Relaxed structures from a DFT study of the midpoint of the slip by 1/6[11-2] on (111) in a random fcc Ir0.25Rh0.75 alloy

They can include metastable forms and reference structures, such as a clean host or a free molecule. Learned potentials proposed many of the starting structures, and made any amorphous part.

The alloy (18 Ir and 54 Rh atoms), relaxed in r2SCAN with the slip held at 50% of its length:
72
Lattice="8.0887 -4.67 0 0 9.34 0 -0.6741 0.3892 13.2669" pbc="T T T"
Rh 6.063 -3.501 1.26
Rh 2.023 -1.165 1.257
Rh 4.731 -1.171 1.273
Rh 7.425 -1.167 1.262
Ir 0.665 1.179 1.282
Rh 3.366 1.165 1.251
Rh 6.066 1.163 1.252
Ir 2.025 3.495 1.28
Rh 4.709 3.508 1.273
Rh 7.414 3.502 1.264
Ir 0.677 5.829 1.269
Rh 3.374 5.834 1.272
Rh 7.426 1.95 3.448
Rh 7.409 -2.731 3.453
Ir 0.673 -0.382 3.46
Rh 3.376 -0.386 3.461
Rh 6.066 -0.386 3.468
Rh 2.012 1.947 3.452
Rh 4.719 1.945 3.458
Ir 0.679 4.284 3.451
Rh 3.372 4.275 3.457
Ir 6.063 4.279 3.452
Rh 2.018 6.628 3.46
Rh 4.716 6.606 3.453
Rh 2.018 0.386 5.649
Rh 6.065 2.712 5.646
Rh 2.024 5.064 5.644
Rh 3.371 -1.939 5.662
Rh 6.061 -1.94 5.658
Ir 4.716 0.388 5.653
Ir 7.421 0.392 5.655
Rh 0.675 2.738 5.66
Rh 3.374 2.715 5.659
Rh 7.411 5.049 5.651
Rh 4.728 5.051 5.653
Ir 0.676 7.395 5.656
Rh 3.374 1.163 7.848
Rh 2.024 8.169 7.846
Ir 6.067 -3.496 7.858
Ir 4.718 -1.17 7.854
Ir 7.419 -1.173 7.854
Rh 0.678 1.173 7.857
Rh 6.058 1.159 7.855
Rh 2.023 3.504 7.859
Rh 4.718 3.516 7.859
Rh 7.412 3.507 7.856
Rh 0.67 5.831 7.858
Rh 3.38 5.844 7.854
Rh 7.415 -2.726 10.043
Rh 6.072 -0.393 10.043
Ir 0.667 4.276 10.049
Rh 3.376 -0.387 10.053
Rh 2.026 1.949 10.06
Rh 4.729 1.955 10.051
Ir 7.416 1.956 10.066
Rh 3.362 4.28 10.05
Ir 6.057 4.287 10.052
Rh 2.012 6.608 10.059
Rh 4.718 6.61 10.054
Rh 0.675 8.949 10.053
Rh 3.362 -1.94 12.249
Rh 6.054 -1.941 12.234
Ir 2.025 0.377 12.226
Rh 4.703 0.393 12.25
Rh 7.407 0.402 12.241
Rh 3.378 2.712 12.24
Ir 6.066 2.726 12.225
Rh 4.714 5.061 12.241
Ir 0.686 7.396 12.242
Rh 7.416 -4.28 12.255
Rh 0.686 2.723 12.255
Rh 2.026 5.05 12.252

The alloy (18 Ir and 54 Rh atoms), relaxed in r2SCAN with the slip held at 50% of its length:
72
Lattice="8.0887 -4.67 0 0 9.34 0 0 -0.7783 13.2681" pbc="T T T"
Ir 1.357 0.793 1.134
Ir 1.355 5.434 1.13
Rh 6.742 -3.882 1.153
Rh 2.682 -1.557 1.177
Rh 5.395 -1.561 1.164
Rh 4.033 0.774 1.159
Rh 6.738 0.762 1.152
Rh 0.015 3.107 1.171
Ir 2.692 3.126 1.168
Rh 5.392 3.114 1.177
Rh 4.048 5.446 1.162
Rh 0 7.786 1.187
Rh 0.004 0.767 3.433
Rh 2.681 0.775 3.443
Rh 5.394 0.791 3.446
Rh 4.04 3.112 3.449
Rh 5.398 5.443 3.441
Rh 0.012 5.461 3.429
Rh 2.687 5.457 3.441
Rh 4.051 -1.555 3.458
Rh 6.744 -1.552 3.457
Ir 1.349 3.098 3.473
Ir 6.734 3.115 3.471
Ir 1.346 7.785 3.486
Rh 6.736 -3.107 5.647
Rh 2.695 -0.781 5.641
Ir 5.389 -0.779 5.638
Rh 4.047 1.544 5.648
Rh 6.736 1.541 5.633
Rh 1.348 1.572 5.641
Ir 0.006 3.898 5.64
Rh 2.701 3.897 5.637
Rh 5.399 3.886 5.644
Rh 8.084 3.883 5.649
Ir 1.351 6.228 5.638
Rh 4.048 6.229 5.648
Ir 5.395 -2.339 7.831
Rh 1.35 0.007 7.836
Rh 4.048 -0.005 7.84
Rh 6.733 -0.009 7.837
Ir 0.003 2.33 7.842
Rh 2.695 2.335 7.846
Rh 5.391 2.345 7.845
Rh 8.087 2.338 7.849
Rh 1.343 4.668 7.834
Rh 4.054 4.675 7.84
Ir 6.74 4.676 7.846
Rh 2.698 7.005 7.836
Rh 8.087 -3.892 10.032
Rh 4.05 -1.555 10.034
Rh 6.741 -1.557 10.032
Rh 5.401 0.793 10.047
Ir 1.344 3.107 10.034
Rh 4.038 3.113 10.037
Ir 6.734 3.116 10.039
Rh 2.685 5.442 10.045
Rh 5.389 5.446 10.04
Rh 2.699 0.776 10.05
Ir 0.004 5.457 10.05
Rh 1.354 7.777 10.053
Rh 6.73 -3.106 12.239
Ir 2.694 -0.792 12.24
Rh 5.384 -0.771 12.241
Rh 8.086 -0.767 12.226
Rh 1.354 1.552 12.239
Rh 4.047 1.552 12.247
Ir 6.738 1.56 12.233
Rh 2.698 3.887 12.241
Rh 5.4 3.888 12.235
Rh 8.087 3.887 12.242
Rh 4.046 6.239 12.239
Ir 1.35 6.221 12.252

The alloy (18 Ir and 54 Rh atoms), relaxed in r2SCAN with the slip held at 50% of its length:
72
Lattice="8.0887 -4.67 0 0 9.34 0 0.6741 0.3892 13.2668" pbc="T T T"
Rh 6.734 0.771 1.148
Rh 5.394 -1.561 1.157
Rh 8.096 -1.558 1.167
Ir 1.362 0.784 1.158
Rh 4.035 0.776 1.155
Ir 2.695 3.121 1.168
Rh 5.39 3.116 1.166
Rh 8.086 3.113 1.162
Ir 1.358 5.437 1.155
Rh 4.045 5.448 1.16
Rh 6.742 5.454 1.155
Rh 2.688 7.783 1.155
Rh 4.049 -0.776 3.342
Rh 2.694 1.563 3.341
Rh 8.095 1.558 3.334
Ir 6.734 3.893 3.344
Rh 5.401 6.22 3.345
Ir 1.338 8.566 3.348
Rh 8.09 -3.123 3.351
Rh 6.731 -0.779 3.353
Rh 5.401 1.558 3.36
Ir 1.331 3.89 3.351
Rh 4.053 3.892 3.356
Rh 2.7 6.237 3.35
Rh 4.707 -1.943 5.636
Rh 7.406 -1.939 5.645
Rh 0.685 0.378 5.644
Rh 3.374 0.388 5.636
Ir 6.068 0.389 5.649
Rh 2.027 2.737 5.635
Rh 4.717 2.712 5.646
Rh 7.408 2.71 5.627
Rh 6.067 5.047 5.631
Ir 0.683 5.067 5.642
Rh 3.369 5.069 5.635
Ir 2.028 7.397 5.637
Ir 7.415 -3.499 7.827
Rh 3.373 -1.166 7.818
Ir 6.065 -1.175 7.821
Rh 2.025 1.176 7.825
Rh 4.72 1.165 7.831
Rh 7.406 1.157 7.821
Ir 0.676 3.494 7.831
Rh 3.372 3.506 7.837
Rh 6.069 3.516 7.831
Rh 2.014 5.833 7.825
Rh 4.731 5.843 7.826
Rh 0.673 8.177 7.84
Rh 6.062 -2.729 10.021
Rh 2.029 -0.392 10.032
Rh 4.725 -0.39 10.022
Rh 7.415 -0.388 10.018
Rh 0.671 1.947 10.02
Rh 3.373 1.945 10.036
Rh 6.073 1.958 10.027
Ir 2.017 4.278 10.017
Rh 4.712 4.28 10.027
Ir 7.409 4.283 10.021
Ir 0.676 6.623 10.038
Rh 3.36 6.61 10.03
Rh 4.72 -1.94 12.225
Rh 7.402 -1.942 12.224
Rh 0.676 0.388 12.232
Ir 3.365 0.383 12.229
Rh 6.057 0.393 12.233
Rh 2.027 2.721 12.225
Rh 4.722 2.72 12.234
Ir 7.412 2.726 12.218
Rh 0.673 5.066 12.222
Rh 3.369 5.056 12.234
Rh 6.074 5.057 12.221
Ir 2.025 7.391 12.231

The alloy (18 Ir and 54 Rh atoms), relaxed in r2SCAN with the slip held at 50% of its length:
72
Lattice="8.0887 -4.67 0 0 9.34 0 -0.6741 0.3892 13.2668" pbc="T T T"
Rh 6.741 -3.889 1.148
Rh 5.396 -1.561 1.145
Ir 1.359 0.782 1.148
Rh 4.038 0.779 1.145
Rh 6.736 0.772 1.14
Rh 5.391 3.117 1.146
Ir 1.356 5.436 1.142
Rh 4.047 5.449 1.148
Rh -0.004 7.782 1.147
Rh 2.688 7.784 1.147
Rh 0.008 3.111 1.151
Ir 2.692 3.12 1.153
Rh 4.052 -0.776 3.345
Rh 0.003 1.544 3.338
Rh 2.689 1.563 3.336
Rh 5.396 1.562 3.345
Rh 4.045 3.89 3.347
Rh 0.01 6.23 3.334
Rh 2.693 6.232 3.346
Rh 5.399 6.216 3.335
Ir 1.34 -0.772 3.351
Rh 6.738 -0.782 3.354
Ir 1.343 3.895 3.355
Ir 6.732 3.894 3.352
Rh 4.043 -2.327 5.537
Rh 6.743 -2.332 5.547
Rh 2.694 -0.003 5.529
Ir 5.391 -0.003 5.513
Rh 1.357 2.343 5.537
Rh 4.05 2.326 5.542
Rh 6.736 2.33 5.532
Ir -0.007 4.676 5.534
Rh 2.69 4.67 5.536
Rh 5.392 4.674 5.543
Ir 1.357 6.996 5.53
Rh 0.005 9.332 5.524
Ir 6.065 -3.493 7.838
Rh 2.032 -1.17 7.81
Ir 4.724 -1.164 7.818
Ir 7.416 -1.173 7.836
Rh 0.671 1.169 7.824
Rh 3.363 1.164 7.829
Rh 6.049 1.16 7.818
Rh 2.031 3.495 7.834
Rh 4.714 3.514 7.821
Rh 7.412 3.504 7.832
Rh 0.673 5.832 7.816
Rh 3.389 5.848 7.825
Rh 7.412 -2.724 10.018
Rh 0.68 -0.39 10.017
Rh 3.377 -0.391 10.003
Rh 6.07 -0.385 10.007
Rh 2.022 1.942 10.025
Rh 4.723 1.959 10.017
Ir 7.416 1.952 10.025
Ir 0.674 4.279 10.003
Rh 3.358 4.282 10.017
Ir 6.064 4.277 10.003
Rh 2.009 6.612 10.02
Rh 4.719 6.611 10.011
Rh 7.416 -4.283 12.218
Rh 3.369 -1.94 12.211
Rh 6.054 -1.939 12.212
Ir 2.019 0.38 12.216
Rh 4.709 0.392 12.215
Rh 7.415 0.398 12.208
Rh 0.682 2.721 12.208
Rh 3.375 2.717 12.216
Ir 6.063 2.727 12.204
Rh 2.021 5.056 12.222
Rh 4.727 5.058 12.204
Ir 0.675 7.392 12.211

The alloy (18 Ir and 54 Rh atoms), relaxed in r2SCAN with the slip held at 50% of its length:
72
Lattice="8.0887 -4.67 0 0 9.34 0 0 -0.7783 13.2676" pbc="T T T"
Rh 6.742 -3.888 1.137
Rh 2.689 -1.555 1.129
Rh 5.396 -1.561 1.134
Ir 1.359 0.782 1.127
Rh 4.039 0.777 1.131
Rh 6.735 0.774 1.124
Rh 0.007 3.112 1.134
Ir 2.691 3.118 1.136
Rh 5.39 3.116 1.132
Rh 8.087 3.113 1.132
Ir 1.355 5.438 1.129
Rh 4.046 5.448 1.13
Rh 5.393 -3.122 3.324
Ir 1.345 -0.772 3.339
Rh 4.053 -0.772 3.34
Rh 6.741 -0.781 3.346
Rh -0.001 1.547 3.328
Rh 2.687 1.561 3.321
Rh 5.397 1.558 3.338
Ir 1.348 3.895 3.334
Rh 4.044 3.888 3.332
Ir 6.733 3.892 3.334
Rh 0.01 6.23 3.328
Rh 2.691 6.235 3.331
Rh 8.087 -4.683 5.521
Rh 4.042 -2.325 5.53
Rh 6.733 -2.332 5.544
Rh 2.692 0.001 5.525
Ir 5.391 -0.002 5.534
Rh 1.352 2.349 5.527
Rh 4.049 2.326 5.537
Rh 6.739 2.326 5.526
Ir 0.009 4.674 5.534
Rh 2.698 4.676 5.525
Rh 5.396 4.658 5.528
Ir 1.351 7.004 5.536
Ir 6.735 -3.881 7.702
Rh 2.695 -1.559 7.72
Ir 5.395 -1.561 7.708
Rh 1.346 0.779 7.722
Rh 4.047 0.776 7.719
Rh 6.735 0.771 7.728
Ir 0.004 3.102 7.71
Rh 2.695 3.108 7.728
Rh 5.399 3.121 7.736
Rh 8.083 3.13 7.722
Rh 1.347 5.447 7.72
Rh 4.059 5.454 7.723
Rh 8.079 -3.896 10.003
Rh 4.056 -1.559 10
Rh 6.743 -1.55 9.992
Rh 2.689 0.785 10.017
Rh 5.399 0.787 10.018
Ir 1.342 3.114 10.001
Rh 4.038 3.116 10.006
Ir 6.732 3.105 10.024
Ir 0.008 5.447 10.039
Rh 2.689 5.445 10.012
Rh 5.401 5.439 10.011
Rh 1.349 7.791 10.01
Rh 6.73 -3.107 12.203
Ir 2.691 -0.785 12.201
Rh 5.383 -0.781 12.212
Rh 4.045 1.545 12.206
Rh 1.352 1.556 12.187
Ir 6.735 1.562 12.188
Rh 0 3.9 12.2
Rh 2.696 3.889 12.214
Rh 5.401 3.892 12.196
Ir 1.355 6.227 12.2
Rh 4.046 6.232 12.195
Rh 0.001 8.56 12.207

The alloy (18 Ir and 54 Rh atoms), relaxed in r2SCAN with the slip held at 50% of its length:
72
Lattice="8.0887 -4.67 0 0 9.34 0 0.6741 0.3892 13.2669" pbc="T T T"
Rh 5.4 -1.56 1.128
Rh 8.099 -1.555 1.12
Ir 1.354 0.783 1.116
Rh 4.04 0.778 1.117
Rh 6.735 0.773 1.116
Ir 2.69 3.119 1.12
Rh 5.391 3.117 1.122
Rh 8.083 3.111 1.118
Ir 1.349 5.436 1.115
Rh 4.049 5.448 1.116
Rh 6.744 5.452 1.129
Rh 2.691 7.781 1.116
Rh 8.088 -3.121 3.317
Rh 4.049 -0.775 3.323
Rh 6.74 -0.778 3.331
Rh 2.684 1.56 3.304
Rh 5.395 1.558 3.322
Rh 8.099 1.561 3.312
Ir 1.349 3.896 3.317
Rh 4.045 3.887 3.315
Ir 6.735 3.891 3.322
Rh 2.693 6.233 3.318
Rh 5.394 6.217 3.313
Ir 1.346 8.57 3.322
Rh 6.734 -2.329 5.535
Rh 2.695 -0.002 5.516
Ir 5.393 -0.002 5.522
Ir 8.093 0.002 5.516
Rh 1.349 2.347 5.52
Rh 4.048 2.325 5.52
Rh 6.739 2.325 5.517
Rh 2.698 4.674 5.509
Rh 5.398 4.662 5.518
Rh 8.085 4.661 5.513
Ir 1.352 7.005 5.517
Rh 4.046 7.011 5.523
Ir 5.395 -1.559 7.719
Ir 8.094 -1.564 7.724
Rh 1.349 0.782 7.718
Rh 4.042 0.775 7.708
Rh 6.73 0.768 7.721
Rh 2.695 3.114 7.717
Rh 5.39 3.127 7.726
Rh 8.09 3.119 7.711
Rh 1.346 5.443 7.712
Rh 4.054 5.455 7.714
Ir 6.745 5.455 7.727
Rh 2.698 7.78 7.709
Rh 8.094 -3.114 9.913
Rh 4.047 -0.778 9.901
Rh 6.748 -0.772 9.908
Rh 2.702 1.559 9.919
Rh 5.395 1.565 9.903
Ir 8.084 1.561 9.9
Ir 1.347 3.895 9.895
Rh 4.04 3.89 9.904
Ir 6.729 3.884 9.901
Rh 2.688 6.227 9.913
Rh 5.389 6.219 9.912
Rh 1.35 8.557 9.902
Rh 4.717 -1.936 12.189
Rh 7.399 -1.947 12.201
Rh 0.677 0.378 12.212
Ir 3.372 0.388 12.205
Rh 6.051 0.388 12.209
Rh 2.021 2.719 12.18
Rh 4.718 2.718 12.2
Ir 7.419 2.725 12.186
Rh 6.076 5.05 12.188
Rh 0.662 5.065 12.178
Rh 3.375 5.07 12.212
Ir 2.037 7.4 12.206

The alloy (18 Ir and 54 Rh atoms), relaxed in r2SCAN with the slip held at 50% of its length:
72
Lattice="8.0887 -4.67 0 0 9.3401 0 -0.6741 0.3892 13.2665" pbc="T T T"
Ir 6.071 -3.498 1.257
Rh 2.017 -1.165 1.264
Ir 4.708 -1.156 1.28
Ir 7.415 -1.173 1.28
Rh 0.678 1.159 1.27
Rh 3.375 1.161 1.265
Rh 6.065 1.156 1.252
Rh 2.023 3.499 1.271
Rh 4.723 3.509 1.259
Rh 7.424 3.499 1.274
Rh 0.665 5.836 1.268
Rh 3.369 5.852 1.267
Ir 4.719 6.597 3.44
Rh 7.415 -2.726 3.462
Rh 3.375 -0.398 3.452
Rh 6.063 -0.383 3.454
Rh 7.42 1.949 3.459
Rh 2.021 1.951 3.46
Rh 4.714 1.955 3.465
Ir 0.677 4.277 3.452
Ir 3.366 4.28 3.454
Rh 6.067 4.284 3.453
Rh 2.017 6.612 3.462
Rh 0.677 8.94 3.46
Rh 3.37 -1.934 5.649
Ir 4.709 0.402 5.65
Rh 2.021 5.058 5.649
Rh 4.721 5.061 5.65
Rh 7.419 -4.284 5.659
Rh 6.059 -1.947 5.659
Rh 2.026 0.39 5.653
Rh 7.409 0.385 5.654
Ir 0.681 2.731 5.653
Ir 3.373 2.724 5.659
Rh 6.066 2.715 5.655
Rh 0.673 7.4 5.658
Rh 4.724 -1.167 7.844
Ir 7.419 -1.179 7.849
Ir 2.018 3.496 7.848
Rh 4.717 3.513 7.849
Ir 6.058 -3.498 7.854
Rh 0.666 1.167 7.868
Rh 3.374 1.173 7.858
Rh 6.075 1.162 7.856
Rh 7.415 3.503 7.864
Rh 0.67 5.833 7.861
Rh 3.373 5.838 7.857
Rh 2.015 8.171 7.859
Rh 3.365 -0.384 10.049
Rh 0.679 4.286 10.045
Rh 2.014 6.624 10.047
Rh 4.717 6.607 10.049
Rh 7.418 -2.725 10.051
Rh 6.069 -0.382 10.058
Rh 4.723 1.937 10.052
Ir 2.022 1.951 10.053
Ir 7.42 1.956 10.059
Rh 3.367 4.278 10.056
Rh 6.071 4.278 10.054
Ir 0.68 8.944 10.065
Ir 6.071 -1.954 12.234
Rh 3.372 -1.937 12.241
Rh 2.027 0.39 12.232
Ir 4.718 0.383 12.239
Rh 0.674 2.731 12.24
Rh 3.372 2.726 12.238
Rh 6.051 2.721 12.243
Rh 2.03 5.06 12.246
Ir 4.728 5.066 12.244
Rh 7.41 5.059 12.246
Rh 0.678 7.391 12.235
Rh 7.406 0.387 12.252

The alloy (18 Ir and 54 Rh atoms), relaxed in r2SCAN with the slip held at 50% of its length:
72
Lattice="8.0887 -4.67 0 0 9.3401 0 0 -0.7783 13.2666" pbc="T T T"
Ir 5.399 -1.544 1.149
Rh 1.339 0.767 1.149
Ir 6.732 -3.885 1.157
Rh 2.692 -1.557 1.171
Rh 4.053 0.772 1.151
Rh 6.744 0.779 1.163
Ir 0.008 3.116 1.17
Rh 2.686 3.105 1.183
Rh 5.388 3.112 1.17
Rh 1.346 5.447 1.157
Rh 4.053 5.457 1.16
Rh 0.005 7.777 1.167
Rh 8.084 -3.9 3.449
Rh 4.053 -1.568 3.447
Rh 6.733 -1.548 3.446
Rh 2.687 0.776 3.445
Rh 1.351 7.774 3.447
Rh 5.388 0.789 3.46
Ir 1.35 3.117 3.459
Ir 4.041 3.117 3.457
Rh 6.739 3.112 3.454
Rh 2.699 5.449 3.455
Ir 5.392 5.424 3.458
Rh 0.013 5.455 3.46
Rh 6.732 -3.115 5.65
Rh 2.699 -0.778 5.641
Ir 5.384 -0.763 5.637
Rh 8.084 -0.786 5.647
Rh 6.743 1.544 5.642
Ir 1.35 1.566 5.634
Ir 4.045 1.556 5.638
Rh 2.694 3.89 5.644
Rh 5.396 3.896 5.635
Rh 1.35 6.231 5.646
Rh 4.046 6.242 5.642
Rh 0.004 8.558 5.647
Rh 5.397 -2.334 7.833
Rh 1.344 -0.001 7.845
Rh 4.051 0.005 7.838
Rh 6.746 -0.003 7.843
Ir 0.003 2.321 7.832
Ir 2.691 2.328 7.835
Rh 5.388 2.347 7.829
Rh 1.344 4.666 7.849
Rh 4.046 4.67 7.847
Ir 6.731 4.673 7.844
Rh 0.001 7.008 7.844
Rh 2.692 7.002 7.843
Rh 4.04 -1.55 10.045
Rh 6.744 -1.549 10.046
Rh 0.002 0.777 10.035
Ir 2.696 0.781 10.035
Rh 5.397 0.766 10.044
Rh 1.351 3.119 10.034
Rh 4.041 3.109 10.044
Rh 6.742 3.108 10.039
Rh 5.393 5.438 10.044
Ir 0.008 5.461 10.042
Rh 2.688 5.46 10.039
Ir 1.354 7.778 10.047
Ir 6.736 -3.12 12.246
Rh 2.693 -0.769 12.228
Rh 6.735 1.548 12.232
Rh 1.351 1.567 12.232
Rh 4.047 1.557 12.228
Rh 0 3.895 12.241
Rh 2.711 3.896 12.241
Ir 5.397 3.885 12.245
Rh 8.082 3.889 12.24
Rh 1.347 6.231 12.234
Rh 4.048 6.23 12.24
Ir 5.389 -0.787 12.252

The alloy (18 Ir and 54 Rh atoms), relaxed in r2SCAN with the slip held at 50% of its length:
72
Lattice="8.0887 -4.67 0 0 9.3401 0 0.6741 0.3892 13.2669" pbc="T T T"
Rh 4.044 0.77 1.15
Rh 1.341 5.445 1.149
Ir 8.096 -1.556 1.176
Ir 5.401 -1.549 1.162
Rh 1.343 0.77 1.153
Rh 6.732 0.776 1.151
Rh 2.695 3.111 1.168
Rh 5.392 3.119 1.156
Rh 8.087 3.109 1.158
Rh 4.055 5.45 1.161
Ir 6.746 5.458 1.157
Rh 2.689 7.781 1.163
Rh 8.089 -3.109 3.347
Rh 4.039 -0.788 3.344
Rh 8.103 1.561 3.339
Ir 1.361 3.889 3.341
Ir 4.045 3.889 3.342
Rh 6.741 3.902 3.342
Ir 5.377 6.211 3.34
Rh 1.351 8.55 3.349
Rh 6.739 -0.77 3.361
Rh 2.688 1.556 3.353
Rh 5.391 1.559 3.366
Rh 2.695 6.219 3.353
Rh 4.721 -1.933 5.628
Rh 0.678 0.387 5.641
Rh 3.368 0.388 5.637
Ir 6.057 0.405 5.648
Ir 2.022 2.731 5.641
Ir 4.722 2.725 5.645
Rh 7.41 2.711 5.628
Rh 0.666 5.055 5.628
Rh 3.383 5.06 5.635
Rh 6.073 5.061 5.64
Rh 2.017 7.396 5.64
Rh 7.41 -1.945 5.657
Ir 7.404 -3.499 7.83
Rh 3.366 -1.173 7.826
Rh 6.073 -1.165 7.827
Rh 2.02 1.166 7.838
Rh 4.723 1.169 7.834
Rh 7.422 1.166 7.828
Ir 0.675 3.489 7.821
Ir 3.359 3.495 7.82
Rh 6.063 3.516 7.816
Rh 2.02 5.834 7.833
Rh 4.722 5.84 7.834
Rh 0.676 8.175 7.834
Rh 6.066 -2.737 10.029
Ir 2.029 -0.394 10.029
Rh 4.713 -0.382 10.029
Rh 7.419 -0.381 10.035
Rh 0.675 1.944 10.021
Rh 6.072 1.938 10.028
Ir 3.37 1.95 10.024
Rh 2.024 4.285 10.015
Rh 4.714 4.276 10.029
Rh 7.417 4.277 10.028
Ir 0.684 6.629 10.022
Rh 3.363 6.626 10.026
Rh 4.725 -1.945 12.231
Ir 7.411 -1.944 12.233
Rh 0.67 0.388 12.228
Rh 3.368 0.391 12.217
Ir 6.06 0.382 12.236
Rh 2.024 2.735 12.227
Rh 4.72 2.722 12.218
Rh 7.408 2.712 12.221
Rh 0.673 5.062 12.222
Rh 3.384 5.063 12.227
Ir 6.073 5.059 12.233
Rh 2.02 7.398 12.22

The alloy (18 Ir and 54 Rh atoms), relaxed in r2SCAN with the slip held at 50% of its length:
72
Lattice="8.0887 -4.67 0 0 9.3401 0 -0.6741 0.3892 13.2666" pbc="T T T"
Ir 6.743 -3.885 1.144
Ir 5.397 -1.553 1.146
Rh 1.347 0.772 1.14
Rh 4.047 0.771 1.142
Rh 6.734 0.778 1.141
Rh 5.392 3.124 1.147
Rh 1.341 5.445 1.144
Rh 4.053 5.449 1.149
Rh 0.004 7.782 1.147
Ir 0.006 3.112 1.155
Rh 2.691 3.113 1.157
Rh 2.691 7.78 1.151
Rh 4.049 -0.79 3.339
Rh 6.734 -0.775 3.346
Rh -0.001 1.558 3.345
Ir 1.344 3.893 3.346
Ir 4.039 3.896 3.349
Rh 6.746 3.896 3.34
Rh 0.012 6.229 3.342
Rh 2.695 6.213 3.349
Ir 5.385 6.213 3.343
Rh 1.356 8.548 3.338
Rh 2.692 1.56 3.351
Rh 5.39 1.567 3.352
Rh 4.033 -2.316 5.53
Rh 0.014 0 5.523
Rh 2.694 0.01 5.541
Ir 5.381 0.013 5.518
Ir 1.366 2.335 5.525
Ir 4.061 2.325 5.521
Rh 6.739 2.327 5.536
Rh -0.017 4.668 5.537
Rh 2.689 4.661 5.543
Rh 5.401 4.669 5.544
Rh 1.343 7.015 5.541
Rh 6.735 -2.336 5.552
Ir 6.061 -3.496 7.837
Rh 4.727 -1.169 7.809
Ir 7.408 -1.174 7.84
Rh 0.666 1.174 7.824
Rh 3.377 1.173 7.832
Rh 6.072 1.161 7.826
Ir 2.002 3.504 7.835
Rh 4.713 3.508 7.811
Rh 7.413 3.508 7.824
Rh 0.679 5.826 7.823
Rh 3.375 5.834 7.823
Rh 2.028 8.165 7.82
Rh 7.415 -2.729 10.019
Ir 0.683 -0.393 10.009
Rh 3.361 -0.38 10.017
Rh 6.067 -0.383 10.02
Ir 2.026 1.946 10.011
Rh 4.723 1.94 10.015
Ir 7.425 1.959 10.007
Rh 0.68 4.285 10.005
Rh 3.366 4.277 10.021
Rh 6.069 4.275 10.016
Rh 2.012 6.629 10.017
Rh 4.718 6.604 10.011
Rh 3.377 -1.944 12.214
Ir 6.062 -1.946 12.221
Rh 2.021 0.392 12.205
Ir 4.717 0.383 12.214
Rh 7.416 0.392 12.208
Rh 0.677 2.732 12.209
Rh 3.372 2.722 12.206
Rh 6.06 2.712 12.209
Rh 2.034 5.065 12.218
Ir 4.722 5.059 12.216
Rh 7.409 5.055 12.21
Rh 0.67 7.4 12.201

The alloy (18 Ir and 54 Rh atoms), relaxed in r2SCAN with the slip held at 50% of its length:
72
Lattice="8.0887 -4.67 0 0 9.3401 0 0 -0.7783 13.2674" pbc="T T T"
Ir 6.739 -3.886 1.123
Rh 2.693 -1.559 1.13
Ir 5.399 -1.551 1.133
Rh 1.344 0.771 1.131
Rh 4.049 0.767 1.126
Rh 6.737 0.778 1.125
Ir 0.007 3.112 1.135
Rh 2.689 3.111 1.142
Rh 5.388 3.122 1.135
Rh 1.343 5.448 1.133
Rh 4.052 5.449 1.131
Rh 0.003 7.784 1.134
Ir 5.385 -3.128 3.323
Rh 1.355 -0.79 3.327
Rh 4.049 -0.786 3.332
Rh 6.733 -0.773 3.33
Rh 0 1.556 3.334
Rh 2.697 1.56 3.337
Rh 5.392 1.563 3.342
Ir 1.346 3.889 3.332
Ir 4.042 3.892 3.335
Rh 6.743 3.896 3.328
Rh 0.007 6.231 3.334
Rh 2.692 6.217 3.339
Rh 4.043 -2.32 5.523
Rh 6.732 -2.337 5.536
Rh 0.005 -0.003 5.531
Rh 2.697 0.007 5.527
Ir 5.381 0.01 5.536
Rh 8.082 0 5.526
Ir 1.353 2.339 5.53
Ir 4.05 2.33 5.535
Rh 6.74 2.324 5.534
Rh 2.699 4.668 5.531
Rh 5.399 4.669 5.526
Rh 1.347 7.014 5.532
Ir 6.735 -3.886 7.717
Rh 2.684 -1.563 7.722
Rh 5.397 -1.57 7.713
Rh 1.344 0.778 7.724
Rh 4.047 0.777 7.735
Rh 6.744 0.77 7.735
Ir 0.01 3.108 7.703
Ir 2.689 3.129 7.695
Rh 5.391 3.121 7.723
Rh 1.34 5.441 7.733
Rh 4.05 5.445 7.727
Rh 0.002 7.792 7.72
Rh 4.038 -1.546 10.006
Rh 6.744 -1.543 10.008
Rh 0.009 0.773 10.009
Ir 2.687 0.767 10.026
Rh 5.392 0.784 10.013
Rh 1.354 3.119 9.994
Rh 4.038 3.104 10.006
Rh 6.748 3.099 10.022
Rh 5.398 5.443 10.001
Ir 0.011 5.461 10.027
Rh 2.686 5.463 10.011
Ir 1.352 7.777 10.016
Ir 6.735 -3.112 12.204
Rh 2.696 -0.774 12.19
Ir 5.389 -0.786 12.203
Rh 6.731 1.544 12.206
Rh 1.35 1.569 12.203
Rh 4.047 1.555 12.198
Rh 0.002 3.891 12.194
Rh 2.709 3.894 12.206
Ir 5.395 3.893 12.194
Rh 8.082 3.89 12.203
Rh 1.346 6.233 12.191
Rh 4.054 6.226 12.203
